Relaxed structures from a DFT study of these cases:
- HfCl4 adsorbed on a full inhibitor layer of butylphosphonic acid (bound by BuPO3H2 + H* → PC4H10O3* + H2; 5.1 per nm²) on Si(100)-(2×1), with one H on each dimer atom
- the reaction [C4H9O3P]H* + HfCl4 → [C4H9O3P]HfCl3* + HCl at a full inhibitor layer of butylphosphonic acid (bound by BuPO3H2 + H* → PC4H10O3* + H2; 5.1 per nm²) on Si(100)-(2×1), with one H on each dimer atom
- the reaction Si-H* + HfCl4 → Si-Cl* + HfHCl3 at a full inhibitor layer of butylphosphonic acid (bound by BuPO3H2 + H* → PC4H10O3* + H2; 5.1 per nm²) on Si(100)-(2×1), with one H on each dimer atom
- HfCl4 adsorbed on a full inhibitor layer of butylphosphonic acid (bound by BuPO3H2 + H* → PC4H10O3* + H2; 5.1 per nm²), less one molecule per cell, on Si(100)-(2×1), with one H on each dimer atom
- the reaction [C4H9O3P]H* + HfCl4 → [C4H9O3P]HfCl3* + HCl at a full inhibitor layer of butylphosphonic acid (bound by BuPO3H2 + H* → PC4H10O3* + H2; 5.1 per nm²), less one molecule per cell, on Si(100)-(2×1), with one H on each dimer atom
- the reaction Si-H* + HfCl4 → Si-Cl* + HfHCl3 at a full inhibitor layer of butylphosphonic acid (bound by BuPO3H2 + H* → PC4H10O3* + H2; 5.1 per nm²), less one molecule per cell, on Si(100)-(2×1), with one H on each dimer atom

They can include metastable forms and reference structures, such as a clean host or a free molecule. Learned potentials proposed many of the starting structures, and made any amorphous part.

A slab (C20H69O15P5Si56), relaxed in r2SCAN+rVV10 with the first 32 atoms held:
165
Lattice="10.8715 0 0 0 10.8715 0 0 0 32.5" pbc="T T F"
H 0.806 0.806 6.005
H 6.239 0.804 6
H 1.912 1.912 6.005
H 7.35 1.914 6
H 3.524 3.524 6.005
H 8.957 3.522 6
H 4.63 4.63 6.005
H 10.068 4.632 6
H 0.804 6.239 6
H 6.242 6.242 6.005
H 7.348 7.348 6.005
H 1.914 7.35 6
H 3.522 8.957 6
H 8.959 8.959 6.005
H 4.632 10.068 6
H 10.066 10.066 6.005
Si 0 0 6.928
Si 5.436 0 6.928
Si 2.718 2.718 6.928
Si 8.154 2.718 6.928
Si 0 5.436 6.928
Si 5.436 5.436 6.928
Si 2.718 8.154 6.928
Si 8.154 8.154 6.928
Si 4.077 1.359 8.287
Si 9.513 1.359 8.287
Si 1.359 4.077 8.287
Si 6.795 4.077 8.287
Si 4.077 6.795 8.287
Si 9.513 6.795 8.287
Si 1.359 9.513 8.287
Si 6.795 9.513 8.287
Si 8.134 0.018 9.649
Si 5.455 2.701 9.642
Si 10.847 2.738 9.643
Si 8.169 5.417 9.643
Si 2.7 5.458 9.647
Si 0.025 8.126 9.636
Si 5.413 8.179 9.648
Si 2.744 10.849 9.638
Si 1.366 1.357 10.913
Si 4.083 4.083 10.934
Si 6.792 6.797 10.93
Si 9.523 9.5 10.919
Si 6.785 1.361 11.073
Si 9.496 4.071 11.073
Si 1.36 6.798 11.076
Si 4.082 9.525 11.084
Si 2.722 2.711 12.239
Si 8.16 8.149 12.248
Si 0.023 10.854 12.227
Si 5.443 5.44 12.268
Si 5.429 0.024 12.491
Si 8.135 2.71 12.476
Si 10.866 5.425 12.451
Si 2.717 8.169 12.472
Si 9.579 1.266 13.673
Si 1.403 3.994 13.694
Si 4.128 6.749 13.731
Si 9.46 6.84 13.719
Si 6.874 9.472 13.723
Si 1.315 9.59 13.748
Si 4.004 1.453 13.761
Si 6.705 4.116 13.761
Si 0.449 2.216 14.902
Si 3.177 4.951 14.904
Si 7.626 5.951 14.896
Si 5.952 7.676 14.901
Si 10.41 8.611 14.928
Si 8.736 10.317 14.905
Si 2.199 0.547 14.974
Si 4.892 3.253 15.003
H 10.803 2.583 16.237
H 10.745 8.283 16.345
H 5.224 2.922 16.414
O 2.657 5.498 16.402
O 2.698 0.198 16.53
O 7.944 5.694 16.509
O 5.734 8.135 16.498
O 8.528 10.649 16.524
O 7.968 2.22 16.626
O 0.258 5.247 16.846
H 8.493 2.869 17.169
O 6.235 0.491 17.34
P 7.666 0.836 17.334
H 10.393 4.714 17.283
O 3.372 8.101 17.345
P 1.667 4.902 17.452
O 1.872 3.443 17.668
P 4.818 7.709 17.709
H 2.871 8.832 17.909
H 1.17 2.094 17.997
P 8.157 5.261 17.992
O 4.936 6.24 17.98
P 2.324 0.313 18.059
O 9.151 4.13 18.061
O 0.985 1.116 18.177
H 3.69 2.195 18.166
H 8.207 7.594 18.302
H 5.987 5.455 18.351
H 9.796 6.891 18.486
O 6.814 4.834 18.608
O 2.168 9.817 18.644
H 4.56 0.785 18.696
H 9.509 1.272 18.735
C 3.607 1.306 18.796
H 1.525 6.845 18.817
C 8.748 6.766 18.776
H 5.317 9.751 18.778
C 8.505 0.874 18.916
C 1.867 5.817 18.975
C 5.404 8.702 19.073
H 2.939 5.862 19.181
H 6.478 8.508 19.167
H 8.644 10.71 19.238
H 7.363 2.611 19.511
H 0.056 5.017 19.865
C 7.761 1.697 19.964
H 3.965 3.755 20.024
C 1.117 5.128 20.118
C 3.31 1.726 20.238
H 1.501 4.11 20.23
H 6.895 1.128 20.32
H 2.26 2.019 20.34
C 8.58 6.81 20.293
H 3.616 8.566 20.275
C 4.692 8.4 20.39
H 5.243 2.649 20.45
H 10.057 8.362 20.534
H 8.408 8.939 20.48
H 7.529 6.64 20.552
H 4.826 7.343 20.649
C 4.198 2.893 20.66
H 9.516 2.635 20.753
H 9.14 5.989 20.752
H 3.454 0.877 20.915
C 9.042 8.139 20.88
C 8.648 2.087 21.14
H 5.1 10.326 21.243
H 0.875 6.886 21.342
C 1.257 5.864 21.444
C 5.216 9.273 21.524
H 9.042 1.185 21.622
H 6.293 9.109 21.64
H 7.529 3.859 21.679
H 2.322 5.962 21.687
C 4.038 3.26 22.127
C 7.903 2.946 22.153
H 3.004 3.523 22.358
H 4.668 4.109 22.399
H 10.333 5.068 22.372
C 8.99 8.159 22.401
H 7.04 2.414 22.561
C 0.532 5.145 22.575
H 0.907 4.126 22.696
H 3.429 9.191 22.744
H 4.314 2.422 22.773
H 9.682 7.427 22.824
H 7.989 7.911 22.764
C 4.502 9.005 22.84
H 9.257 9.14 22.797
H 8.543 3.235 22.989
H 4.629 7.965 23.15
H 0.656 5.661 23.528
H 4.881 9.641 23.642

A slab (C20H69O15P5Si56), relaxed in r2SCAN+rVV10 with the first 32 atoms held:
165
Lattice="10.8715 0 0 0 10.8715 0 0 0 32.5" pbc="T T F"
H 0.806 0.806 6.005
H 6.239 0.804 6
H 1.912 1.912 6.005
H 7.35 1.914 6
H 3.524 3.524 6.005
H 8.957 3.522 6
H 4.63 4.63 6.005
H 10.068 4.632 6
H 0.804 6.239 6
H 6.242 6.242 6.005
H 7.348 7.348 6.005
H 1.914 7.35 6
H 3.522 8.957 6
H 8.959 8.959 6.005
H 4.632 10.068 6
H 10.066 10.066 6.005
Si 0 0 6.928
Si 5.436 0 6.928
Si 2.718 2.718 6.928
Si 8.154 2.718 6.928
Si 0 5.436 6.928
Si 5.436 5.436 6.928
Si 2.718 8.154 6.928
Si 8.154 8.154 6.928
Si 4.077 1.359 8.287
Si 9.513 1.359 8.287
Si 1.359 4.077 8.287
Si 6.795 4.077 8.287
Si 4.077 6.795 8.287
Si 9.513 6.795 8.287
Si 1.359 9.513 8.287
Si 6.795 9.513 8.287
Si 8.134 0.016 9.649
Si 5.455 2.7 9.643
Si 10.847 2.74 9.645
Si 8.17 5.417 9.642
Si 2.698 5.457 9.645
Si 0.023 8.125 9.636
Si 5.413 8.181 9.649
Si 2.744 10.851 9.638
Si 1.366 1.357 10.914
Si 4.078 4.079 10.931
Si 6.796 6.799 10.927
Si 9.519 9.495 10.921
Si 6.787 1.358 11.073
Si 9.495 4.072 11.075
Si 1.358 6.796 11.074
Si 4.085 9.533 11.084
Si 2.724 2.705 12.245
Si 0.018 10.853 12.224
Si 5.443 5.441 12.252
Si 8.158 8.147 12.259
Si 5.435 0.026 12.501
Si 8.138 2.705 12.475
Si 10.862 5.428 12.456
Si 2.714 8.176 12.46
Si 9.582 1.261 13.678
Si 1.397 3.992 13.692
Si 6.701 4.117 13.743
Si 4.13 6.761 13.707
Si 9.462 6.843 13.738
Si 6.88 9.475 13.735
Si 1.311 9.59 13.741
Si 4.017 1.458 13.773
Si 0.458 2.207 14.909
Si 3.181 4.964 14.867
Si 7.618 5.938 14.893
Si 5.953 7.669 14.89
Si 8.736 10.319 14.924
Si 2.209 0.539 14.961
Si 4.885 3.279 14.993
Si 10.417 8.618 14.95
H 10.811 2.552 16.251
H 5.176 3.058 16.429
O 2.687 5.503 16.38
H 10.776 8.285 16.361
O 2.707 0.144 16.509
O 6.031 0.603 16.501
O 7.91 2.311 16.465
O 7.876 5.626 16.51
O 5.725 8.1 16.497
O 8.455 10.723 16.536
O 0.312 5.186 16.873
P 7.378 0.923 17.011
H 8.481 2.849 17.074
H 10.441 4.655 17.31
P 1.74 4.847 17.431
O 3.378 8.026 17.385
O 1.992 3.385 17.583
P 4.833 7.647 17.71
H 2.882 8.779 17.933
P 2.378 0.264 18.04
H 1.291 2.088 17.985
O 9.18 4.1 18.03
P 8.192 5.237 17.983
O 4.979 6.182 17.982
O 1.087 1.119 18.212
H 3.801 2.126 18.234
H 8.272 7.577 18.222
H 9.865 6.866 18.31
H 6.049 5.42 18.406
H 4.653 0.64 18.577
O 2.19 9.775 18.637
O 6.884 4.833 18.691
C 8.841 6.76 18.682
H 5.331 9.692 18.749
C 7.554 0.981 18.794
C 3.725 1.18 18.776
H 9.544 1.822 18.857
H 1.602 6.731 18.872
H 9.506 0.084 19.011
C 1.958 5.703 18.984
H 7.018 1.887 19.104
H 6.52 8.46 19.133
C 5.444 8.65 19.058
H 7.007 0.129 19.208
H 3.034 5.75 19.171
C 8.99 0.999 19.313
H 0.179 4.831 19.876
C 1.24 4.969 20.117
H 1.658 3.961 20.208
C 8.795 6.868 20.205
C 3.489 1.43 20.265
H 4.695 3.209 20.318
H 10.353 8.354 20.28
H 3.694 8.627 20.317
H 8.735 9.014 20.269
H 2.524 1.93 20.397
C 4.76 8.387 20.397
H 7.762 6.744 20.553
H 4.83 7.321 20.643
H 9.366 6.05 20.655
C 9.346 8.205 20.689
H 3.406 0.476 20.799
C 9.041 1.152 20.828
H 5.542 1.763 20.821
H 0.153 2.001 20.927
C 4.582 2.284 20.896
H 0.128 0.249 21.061
H 8.534 2.083 21.112
H 5.375 10.269 21.237
H 8.472 0.339 21.298
C 10.471 1.161 21.351
H 0.973 6.706 21.358
C 1.374 5.691 21.452
C 5.389 9.209 21.517
H 6.446 8.937 21.61
H 2.438 5.808 21.688
C 9.378 8.315 22.206
H 10.504 1.248 22.44
C 4.29 2.608 22.354
H 3.359 3.173 22.449
H 10.474 4.842 22.378
H 9.765 9.283 22.527
C 0.671 4.951 22.582
H 10.012 7.539 22.641
H 8.378 8.195 22.633
H 1.079 3.944 22.703
H 5.089 3.203 22.802
C 4.68 9.019 22.849
H 3.635 9.334 22.781
H 4.182 1.694 22.944
H 4.688 7.969 23.15
H 0.779 5.472 23.535
H 5.153 9.599 23.643

A slab (C20H69O15P5Si56), relaxed in r2SCAN+rVV10 with the first 32 atoms held:
165
Lattice="10.8715 0 0 0 10.8715 0 0 0 32.5" pbc="T T F"
H 0.806 0.806 6.005
H 6.239 0.804 6
H 1.912 1.912 6.005
H 7.35 1.914 6
H 3.524 3.524 6.005
H 8.957 3.522 6
H 4.63 4.63 6.005
H 10.068 4.632 6
H 0.804 6.239 6
H 6.242 6.242 6.005
H 7.348 7.348 6.005
H 1.914 7.35 6
H 3.522 8.957 6
H 8.959 8.959 6.005
H 4.632 10.068 6
H 10.066 10.066 6.005
Si 0 0 6.928
Si 5.436 0 6.928
Si 2.718 2.718 6.928
Si 8.154 2.718 6.928
Si 0 5.436 6.928
Si 5.436 5.436 6.928
Si 2.718 8.154 6.928
Si 8.154 8.154 6.928
Si 4.077 1.359 8.287
Si 9.513 1.359 8.287
Si 1.359 4.077 8.287
Si 6.795 4.077 8.287
Si 4.077 6.795 8.287
Si 9.513 6.795 8.287
Si 1.359 9.513 8.287
Si 6.795 9.513 8.287
Si 8.134 0.02 9.645
Si 5.456 2.7 9.644
Si 10.847 2.738 9.645
Si 8.169 5.415 9.643
Si 2.703 5.456 9.645
Si 0.025 8.126 9.636
Si 5.411 8.18 9.648
Si 2.742 10.851 9.641
Si 1.364 1.359 10.919
Si 4.084 4.083 10.935
Si 6.791 6.797 10.928
Si 9.523 9.506 10.913
Si 6.788 1.358 11.074
Si 9.493 4.066 11.076
Si 1.365 6.797 11.071
Si 4.083 9.53 11.086
Si 2.724 2.714 12.244
Si 8.156 8.16 12.237
Si 0.017 10.855 12.233
Si 5.445 5.441 12.269
Si 10.869 5.425 12.444
Si 5.435 0.025 12.497
Si 8.138 2.699 12.485
Si 2.716 8.172 12.47
Si 9.574 1.251 13.695
Si 1.396 3.996 13.696
Si 4.123 6.753 13.731
Si 9.468 6.853 13.693
Si 6.875 9.468 13.729
Si 1.31 9.587 13.748
Si 4.014 1.457 13.762
Si 6.705 4.109 13.76
Si 0.459 2.206 14.907
Si 3.167 4.959 14.9
Si 7.646 5.952 14.858
Si 5.963 7.654 14.891
Si 10.414 8.603 14.947
Si 8.729 10.295 14.927
Si 2.212 0.542 14.957
Si 4.876 3.272 14.994
H 10.843 2.567 16.257
O 7.852 2.224 16.35
H 5.167 3.02 16.425
O 2.685 5.482 16.423
H 10.759 8.247 16.355
O 2.72 0.173 16.505
O 5.974 0.518 16.543
O 8.036 5.78 16.475
O 5.798 8.024 16.519
O 8.41 10.659 16.539
H 8.432 2.789 16.931
O 0.277 5.24 16.866
P 7.333 0.872 16.994
H 10.415 4.656 17.231
O 3.437 8.092 17.347
P 1.685 4.922 17.487
P 4.875 7.705 17.749
O 1.895 3.476 17.769
O 9.119 3.99 17.878
P 8.107 5.104 17.877
H 2.941 8.83 17.906
P 2.405 0.318 18.038
H 1.253 2.113 18.035
H 3.829 2.187 18.084
O 1.082 1.127 18.2
H 5.959 5.271 18.224
O 4.986 6.275 18.177
O 6.721 4.55 18.274
H 9.635 1.62 18.478
H 8.085 7.365 18.516
H 5.3 9.826 18.637
H 4.648 0.759 18.664
C 3.714 1.317 18.735
H 1.562 6.929 18.749
O 2.272 9.833 18.653
C 7.575 1.045 18.763
H 9.637 6.627 18.836
C 8.557 6.475 18.943
H 7.097 2 19.015
C 1.895 5.909 18.96
C 5.458 8.816 19.021
H 9.439 0.021 19.137
H 2.971 5.953 19.148
H 6.542 8.679 19.1
C 9.046 1.042 19.188
H 7.006 0.26 19.267
H 4.569 3.57 20.006
H 0.089 5.24 19.972
C 3.414 1.769 20.164
H 2.445 2.277 20.184
C 1.166 5.312 20.164
H 1.508 4.284 20.321
H 3.702 8.728 20.268
C 8.149 6.298 20.403
C 4.784 8.611 20.377
H 7.06 6.184 20.456
C 9.269 1.621 20.581
H 8.923 2.662 20.586
H 5.458 2.218 20.672
C 4.483 2.719 20.691
H 4.96 7.585 20.723
H 3.32 0.901 20.826
H 10.347 1.65 20.769
H 8.572 5.369 20.805
H 8.233 8.406 20.793
H 5.174 10.619 21.03
H 1.101 7.164 21.26
C 8.581 7.479 21.263
H 9.675 7.543 21.272
C 1.408 6.126 21.43
C 5.294 9.601 21.417
H 7.488 0.85 21.569
H 2.485 6.162 21.63
H 6.37 9.459 21.562
C 8.575 0.838 21.689
H 8.897 10.664 21.685
C 4.186 3.207 22.101
H 3.225 3.728 22.138
H 10.47 5.499 22.442
H 4.954 3.897 22.458
C 0.674 5.548 22.631
H 3.499 9.662 22.627
H 8.797 1.251 22.674
H 6.956 7.347 22.689
C 8.048 7.391 22.686
C 4.568 9.472 22.748
H 4.133 2.372 22.804
H 1.014 4.531 22.845
H 8.413 6.492 23.189
H 4.678 8.464 23.157
H 8.349 8.254 23.283
H 0.827 6.148 23.53
H 4.955 10.176 23.487

A slab (C20Cl4H69HfO15P5Si56), relaxed in r2SCAN+rVV10 with the first 32 atoms held:
170
Lattice="10.8715 0 0 0 10.8715 0 0 0 32.5" pbc="T T F"
H 0.806 0.806 6.005
H 6.239 0.804 6
H 1.912 1.912 6.005
H 7.35 1.914 6
H 3.524 3.524 6.005
H 8.957 3.522 6
H 4.63 4.63 6.005
H 10.068 4.632 6
H 0.804 6.239 6
H 6.242 6.242 6.005
H 7.348 7.348 6.005
H 1.914 7.35 6
H 3.522 8.957 6
H 8.959 8.959 6.005
H 4.632 10.068 6
H 10.066 10.066 6.005
Si 0 0 6.928
Si 5.436 0 6.928
Si 2.718 2.718 6.928
Si 8.154 2.718 6.928
Si 0 5.436 6.928
Si 5.436 5.436 6.928
Si 2.718 8.154 6.928
Si 8.154 8.154 6.928
Si 4.077 1.359 8.287
Si 9.513 1.359 8.287
Si 1.359 4.077 8.287
Si 6.795 4.077 8.287
Si 4.077 6.795 8.287
Si 9.513 6.795 8.287
Si 1.359 9.513 8.287
Si 6.795 9.513 8.287
Si 8.127 0.033 9.646
Si 5.452 2.707 9.648
Si 10.848 2.735 9.643
Si 8.17 5.412 9.644
Si 0.026 8.123 9.63
Si 5.411 8.179 9.642
Si 2.744 10.85 9.64
Si 2.709 5.449 9.653
Si 1.369 1.36 10.918
Si 6.779 6.788 10.921
Si 9.521 9.509 10.893
Si 4.087 4.078 10.962
Si 6.788 1.382 11.084
Si 9.49 4.054 11.076
Si 1.358 6.788 11.067
Si 4.093 9.533 11.08
Si 8.138 8.173 12.2
Si 0.01 10.855 12.215
Si 2.719 2.7 12.268
Si 5.456 5.44 12.299
Si 10.865 5.406 12.439
Si 2.724 8.161 12.444
Si 5.435 0.042 12.494
Si 8.137 2.717 12.516
Si 9.434 6.848 13.637
Si 9.581 1.24 13.693
Si 1.393 3.99 13.72
Si 4.114 6.76 13.732
Si 6.89 9.495 13.7
Si 1.327 9.583 13.704
Si 4.021 1.451 13.793
Si 6.727 4.146 13.83
Si 0.464 2.177 14.921
Si 3.174 4.958 14.915
Si 7.624 6.054 14.914
Si 5.916 7.743 14.876
Si 10.43 8.572 14.855
Si 8.751 10.276 14.924
Si 2.207 0.509 14.963
Si 4.882 3.274 15.011
O 7.859 2.155 16.203
H 10.824 2.464 16.276
O 5.998 0.479 16.391
H 5.144 3.003 16.442
O 5.596 8.29 16.438
O 2.642 0.028 16.53
O 2.672 5.434 16.452
O 8.05 6.045 16.547
O 8.427 10.619 16.533
H 8.515 2.738 16.682
Cl 0.161 7.788 16.685
P 7.335 0.844 16.906
O 2.228 3.112 17.177
O 9.279 3.978 17.351
H 10.707 4.49 17.556
P 2.103 4.551 17.608
O 5.195 6.093 17.602
O 3.395 7.806 17.58
P 8.247 5.016 17.708
P 4.935 7.556 17.658
H 1.567 2.172 17.878
O 0.649 4.996 17.886
H 6.125 5.002 17.865
O 6.88 4.316 17.97
H 2.991 8.576 18.047
P 2.467 0.287 18.051
H 10.541 10.116 18.197
H 4.808 0.406 18.326
O 1.295 1.242 18.343
H 4.05 1.974 18.357
C 3.96 0.952 18.741
C 7.391 1.054 18.686
O 2.162 9.831 18.759
H 6.637 1.83 18.853
H 9.127 2.315 18.891
H 9.638 6.445 18.981
H 6.641 8.45 19.036
H 6.997 0.121 19.105
H 3.961 4.467 19.059
C 2.947 4.864 19.145
C 8.668 5.97 19.14
C 5.553 8.372 19.122
H 5.17 9.397 19.112
H 7.926 6.769 19.202
H 9.416 0.644 19.268
H 3.032 5.944 19.256
C 8.689 1.45 19.391
Hf 0.314 9.548 19.781
Cl 8.931 8.985 20.208
C 3.856 0.919 20.271
H 2.164 3.175 20.272
C 2.183 4.269 20.334
H 9.441 4.364 20.347
H 1.142 4.595 20.284
Cl 1.104 7.378 20.282
H 7.701 4.558 20.427
C 8.644 5.112 20.404
H 5.53 6.629 20.397
H 4.043 7.561 20.438
C 5.135 7.653 20.408
H 2.849 1.211 20.575
H 4.736 2.844 20.618
H 3.969 10.759 20.621
H 5.863 1.519 20.748
C 8.474 1.82 20.864
H 7.744 2.632 20.889
C 4.848 1.819 20.989
H 9.407 2.251 21.239
H 7.199 0.137 21.465
Cl 0.665 0.193 21.549
H 6.691 8.49 21.639
C 2.758 4.703 21.678
H 2.878 5.79 21.677
C 8.769 5.892 21.707
H 9.726 6.419 21.734
H 7.997 6.666 21.739
C 5.605 8.367 21.67
H 5.187 9.38 21.688
C 8.025 0.741 21.844
H 3.759 4.285 21.817
H 8.834 0.058 22.091
C 4.658 1.774 22.498
H 7.689 1.211 22.772
H 3.636 2.038 22.778
H 1.62 3.229 22.8
C 1.846 4.298 22.828
H 0.896 4.836 22.763
H 4.856 0.771 22.883
H 9.391 4.196 22.917
H 7.653 4.481 22.922
C 8.628 4.978 22.917
H 5.608 6.611 22.941
C 5.196 7.624 22.934
H 5.336 2.462 23.007
H 4.109 7.54 23.007
H 2.293 4.523 23.798
H 8.722 5.536 23.85
H 5.555 8.135 23.828

A slab (C20ClH68O15P5Si56), relaxed in r2SCAN+rVV10 with the first 32 atoms held:
165
Lattice="10.8715 0 0 0 10.8715 0 0 0 32.5" pbc="T T F"
H 0.806 0.806 6.005
H 6.239 0.804 6
H 1.912 1.912 6.005
H 7.35 1.914 6
H 3.524 3.524 6.005
H 8.957 3.522 6
H 4.63 4.63 6.005
H 10.068 4.632 6
H 0.804 6.239 6
H 6.242 6.242 6.005
H 7.348 7.348 6.005
H 1.914 7.35 6
H 3.522 8.957 6
H 8.959 8.959 6.005
H 4.632 10.068 6
H 10.066 10.066 6.005
Si 0 0 6.928
Si 5.436 0 6.928
Si 2.718 2.718 6.928
Si 8.154 2.718 6.928
Si 0 5.436 6.928
Si 5.436 5.436 6.928
Si 2.718 8.154 6.928
Si 8.154 8.154 6.928
Si 4.077 1.359 8.287
Si 9.513 1.359 8.287
Si 1.359 4.077 8.287
Si 6.795 4.077 8.287
Si 4.077 6.795 8.287
Si 9.513 6.795 8.287
Si 1.359 9.513 8.287
Si 6.795 9.513 8.287
Si 8.131 0.021 9.649
Si 5.453 2.704 9.647
Si 10.846 2.74 9.644
Si 8.169 5.416 9.639
Si 0.027 8.123 9.637
Si 5.415 8.18 9.649
Si 2.742 10.85 9.635
Si 2.703 5.454 9.65
Si 1.37 1.36 10.91
Si 4.083 4.082 10.949
Si 6.794 6.793 10.927
Si 9.52 9.5 10.914
Si 6.784 1.363 11.077
Si 9.491 4.073 11.071
Si 1.362 6.794 11.078
Si 4.082 9.533 11.078
Si 8.159 8.149 12.243
Si 0.016 10.862 12.215
Si 2.723 2.701 12.253
Si 5.447 5.449 12.278
Si 5.42 0.03 12.494
Si 8.131 2.719 12.48
Si 10.865 5.419 12.453
Si 2.724 8.171 12.463
Si 9.578 1.273 13.667
Si 1.391 3.983 13.698
Si 4.13 6.766 13.74
Si 9.462 6.835 13.722
Si 6.855 9.464 13.704
Si 1.323 9.599 13.723
Si 4.011 1.453 13.785
Si 6.705 4.124 13.774
Si 0.456 2.193 14.916
Si 3.159 4.965 14.886
Si 7.635 5.957 14.91
Si 5.962 7.677 14.921
Si 10.396 8.649 14.889
Si 8.705 10.32 14.855
Si 2.205 0.531 14.978
Si 4.871 3.282 14.998
O 7.854 2.229 16.314
H 10.824 2.515 16.271
O 5.97 0.533 16.379
H 5.164 3.056 16.432
O 2.639 5.485 16.394
O 2.671 0.111 16.523
O 8.03 5.756 16.524
O 5.766 8.12 16.532
O 8.399 10.659 16.471
P 7.31 0.863 16.902
H 8.435 2.767 16.922
O 0.256 5.14 16.866
Cl 10.835 8.379 16.906
H 10.401 4.558 17.25
O 3.4 8.04 17.371
P 1.681 4.854 17.454
O 1.948 3.405 17.674
P 4.848 7.643 17.718
O 9.11 3.918 17.891
P 8.112 5.046 17.912
H 2.957 8.805 17.942
H 3.83 2.199 17.992
O 4.982 6.173 17.958
P 2.467 0.299 18.073
H 1.303 2.075 18.08
H 5.956 5.199 18.168
O 1.148 1.099 18.308
O 6.724 4.497 18.305
H 4.746 0.784 18.442
H 9.59 1.46 18.5
C 3.818 1.32 18.64
H 8.109 7.283 18.646
C 7.489 0.976 18.682
O 2.41 9.835 18.74
H 1.558 6.81 18.795
H 7.045 1.942 18.948
H 9.663 6.528 18.884
H 5.133 9.644 18.946
C 1.903 5.786 18.96
C 8.588 6.371 19.018
H 6.869 0.2 19.136
H 2.983 5.832 19.123
C 5.374 8.596 19.143
H 9.286 10.73 19.108
C 8.94 0.895 19.167
H 6.463 8.521 19.228
H 4.204 3.801 19.775
H 0.128 5.086 20.003
C 3.672 1.752 20.103
H 5.566 2.785 20.168
H 1.548 4.096 20.25
C 1.213 5.134 20.158
H 2.624 1.983 20.32
H 3.602 8.172 20.293
C 4.52 2.978 20.425
C 4.687 8.112 20.421
C 8.225 6.123 20.48
C 9.112 1.434 20.583
H 8.844 2.497 20.587
H 7.14 6.001 20.566
H 4.929 7.055 20.584
H 3.942 0.922 20.765
H 10.174 1.379 20.842
H 8.663 5.178 20.824
H 8.305 8.208 20.975
H 1.21 6.929 21.348
H 9.778 7.34 21.337
H 7.216 0.785 21.441
C 8.686 7.262 21.38
C 1.513 5.881 21.453
H 4.833 9.974 21.478
C 8.289 0.691 21.629
H 2.598 5.898 21.608
C 5.089 8.922 21.645
H 8.532 10.496 21.631
H 6.177 8.89 21.766
C 4.423 3.391 21.886
H 5.005 4.295 22.083
H 3.388 3.592 22.172
H 4.8 2.604 22.544
H 10.616 5.227 22.517
H 8.478 1.077 22.632
C 0.827 5.254 22.657
H 1.161 4.225 22.806
C 8.227 7.094 22.82
H 3.32 8.505 22.825
H 7.137 7.048 22.88
C 4.406 8.421 22.91
H 4.639 7.368 23.089
H 8.618 6.171 23.254
H 8.56 7.924 23.446
H 1.033 5.809 23.574
H 4.72 8.986 23.789
